Relaxed surfaces of InNbO4 (P2/c)

Miller indices refer to the conventional cell with roughly a = 4.8 Å, b = 5.8 Å, c = 5.1 Å, beta = 91.1°. A slab's termination, or an adsorbate's site, needn't be the most stable one. Unless it was free, the lattice is the bulk crystal's, which may come from another functional.

A (101) slab with OH added as an adsorbate (1 H, 6 In, 6 Nb and 25 O atoms, net moment 1 μB), relaxed in r2SCAN with the first 26 atoms held:
38
Lattice="5.7972 0 0 0 7.1453 0 0 0 26.4199" pbc="T T F"
O 0.837 6.017 6.225
O 2.068 1.227 7.119
Nb 1.765 6.545 7.568
In 1.325 2.96 7.762
O 2.501 4.593 7.837
O 5.302 3.961 7.938
O 3.659 6.492 8.753
Nb 4.086 4.573 9.139
O 0.591 6.7 9.069
In 4.749 0.95 9.492
O 3.497 2.618 9.557
O 0.706 2.237 9.682
O 2.331 4.539 10.643
O 5.078 4.842 10.754
Nb 1.944 2.69 11.063
In 1.064 6.178 11.115
O 2.35 0.71 11.412
O 5.117 0.4 11.494
O 0.681 2.966 12.426
O 3.447 2.656 12.508
In 4.733 4.333 12.805
Nb 3.853 0.676 12.857
O 0.719 5.669 13.166
O 3.466 5.972 13.276
O 5.092 1.129 14.238
O 2.3 0.748 14.363
In 0.993 2.409 14.557
Nb 1.76 6.03 14.729
O 5.13 3.842 14.865
O 2.213 4.064 15.093
O 0.525 6.329 15.989
O 3.408 6.023 16.086
Nb 3.841 3.937 16.208
In 4.694 0.511 16.254
O 0.477 1.943 16.619
O 3.519 2.205 16.764
H 1.26 1.663 17.109
O 4.319 4.749 17.851

A (101) slab with OH added as an adsorbate (1 H, 6 In, 6 Nb and 25 O atoms, net moment 1 μB), relaxed in r2SCAN with the first 26 atoms held:
38
Lattice="5.7972 0 0 0 7.1453 0 0 0 26.4199" pbc="T T F"
O 0.837 6.017 6.225
O 2.068 1.227 7.119
Nb 1.765 6.545 7.568
In 1.325 2.96 7.762
O 2.501 4.593 7.837
O 5.302 3.961 7.938
O 3.659 6.492 8.753
Nb 4.086 4.573 9.139
O 0.591 6.7 9.069
In 4.749 0.95 9.492
O 3.497 2.618 9.557
O 0.706 2.237 9.682
O 2.331 4.539 10.643
O 5.078 4.842 10.754
Nb 1.944 2.69 11.063
In 1.064 6.178 11.115
O 2.35 0.71 11.412
O 5.117 0.4 11.494
O 0.681 2.966 12.426
O 3.447 2.656 12.508
In 4.733 4.333 12.805
Nb 3.853 0.676 12.857
O 0.719 5.669 13.166
O 3.466 5.972 13.276
O 5.092 1.129 14.238
O 2.3 0.748 14.363
In 0.964 2.423 14.597
Nb 1.797 5.963 14.718
O 5.231 4.026 14.792
O 2.32 3.978 15.162
O 3.544 5.898 16.029
O 0.664 6.474 16.02
Nb 4.058 3.769 16.244
In 4.67 0.466 16.261
O 5.567 2.34 16.555
O 3.146 2.014 16.883
H 2.214 1.951 17.135
O 4.418 4.746 17.763

A (101) slab (6 In, 6 Nb and 24 O atoms), relaxed in r2SCAN with the first 26 atoms held:
36
Lattice="5.7972 0 0 0 7.1453 0 0 0 26.4199" pbc="T T F"
O 0.837 6.017 6.225
O 2.068 1.227 7.119
Nb 1.765 6.545 7.568
In 1.325 2.96 7.762
O 2.501 4.593 7.837
O 5.302 3.961 7.938
O 3.659 6.492 8.753
Nb 4.086 4.573 9.139
O 0.591 6.7 9.069
In 4.749 0.95 9.492
O 3.497 2.618 9.557
O 0.706 2.237 9.682
O 2.331 4.539 10.643
O 5.078 4.842 10.754
Nb 1.944 2.69 11.063
In 1.064 6.178 11.115
O 2.35 0.71 11.412
O 5.117 0.4 11.494
O 0.681 2.966 12.426
O 3.447 2.656 12.508
In 4.733 4.333 12.805
Nb 3.853 0.676 12.857
O 0.719 5.669 13.166
O 3.466 5.972 13.276
O 5.092 1.129 14.238
O 2.3 0.748 14.363
In 1.049 2.416 14.428
O 5.205 3.812 14.85
Nb 1.71 5.938 14.781
O 2.136 4.019 15.169
O 0.495 6.551 15.983
O 3.297 5.918 16.08
In 4.471 0.406 16.158
Nb 4.031 3.966 16.352
O 3.73 2.139 16.803
O 4.962 4.497 17.692

A (101) slab (6 In, 6 Nb and 24 O atoms), relaxed in HSE06+D4 with the first 26 atoms held:
36
Lattice="5.7972 0 0 0 7.1453 0 0 0 26.4199" pbc="T T F"
O 0.837 6.017 6.225
O 2.068 1.227 7.119
Nb 1.765 6.545 7.568
In 1.325 2.96 7.762
O 2.501 4.593 7.837
O 5.302 3.961 7.938
O 3.659 6.492 8.753
Nb 4.086 4.573 9.139
O 0.591 6.7 9.069
In 4.749 0.95 9.492
O 3.497 2.618 9.557
O 0.706 2.237 9.682
O 2.331 4.539 10.643
O 5.078 4.842 10.754
Nb 1.944 2.69 11.063
In 1.064 6.178 11.115
O 2.35 0.71 11.412
O 5.117 0.4 11.494
O 0.681 2.966 12.426
O 3.447 2.656 12.508
In 4.733 4.333 12.805
Nb 3.853 0.676 12.857
O 0.719 5.669 13.166
O 3.466 5.972 13.276
O 5.092 1.129 14.238
O 2.3 0.748 14.363
In 1.047 2.414 14.409
O 5.192 3.796 14.831
Nb 1.726 5.941 14.76
O 2.128 4.014 15.154
O 0.514 6.54 15.949
O 3.303 5.906 16.032
In 4.487 0.373 16.137
Nb 4.01 3.938 16.311
O 3.768 2.115 16.765
O 4.903 4.495 17.648

A (101) slab with OH added as an adsorbate (1 H, 6 In, 6 Nb and 25 O atoms, net moment 1 μB), relaxed in HSE06+D4 with the first 26 atoms held:
38
Lattice="5.7972 0 0 0 7.1453 0 0 0 26.4199" pbc="T T F"
O 0.837 6.017 6.225
O 2.068 1.227 7.119
Nb 1.765 6.545 7.568
In 1.325 2.96 7.762
O 2.501 4.593 7.837
O 5.302 3.961 7.938
O 3.659 6.492 8.753
Nb 4.086 4.573 9.139
O 0.591 6.7 9.069
In 4.749 0.95 9.492
O 3.497 2.618 9.557
O 0.706 2.237 9.682
O 2.331 4.539 10.643
O 5.078 4.842 10.754
Nb 1.944 2.69 11.063
In 1.064 6.178 11.115
O 2.35 0.71 11.412
O 5.117 0.4 11.494
O 0.681 2.966 12.426
O 3.447 2.656 12.508
In 4.733 4.333 12.805
Nb 3.853 0.676 12.857
O 0.719 5.669 13.166
O 3.466 5.972 13.276
O 5.092 1.129 14.238
O 2.3 0.748 14.363
In 0.991 2.404 14.543
Nb 1.768 6.033 14.713
O 5.114 3.833 14.852
O 2.202 4.063 15.072
O 0.53 6.323 15.95
O 3.408 6.008 16.066
In 4.688 0.499 16.219
Nb 3.823 3.939 16.169
O 0.484 1.908 16.594
O 3.534 2.217 16.713
H 1.261 1.627 17.085
O 4.316 4.683 17.854
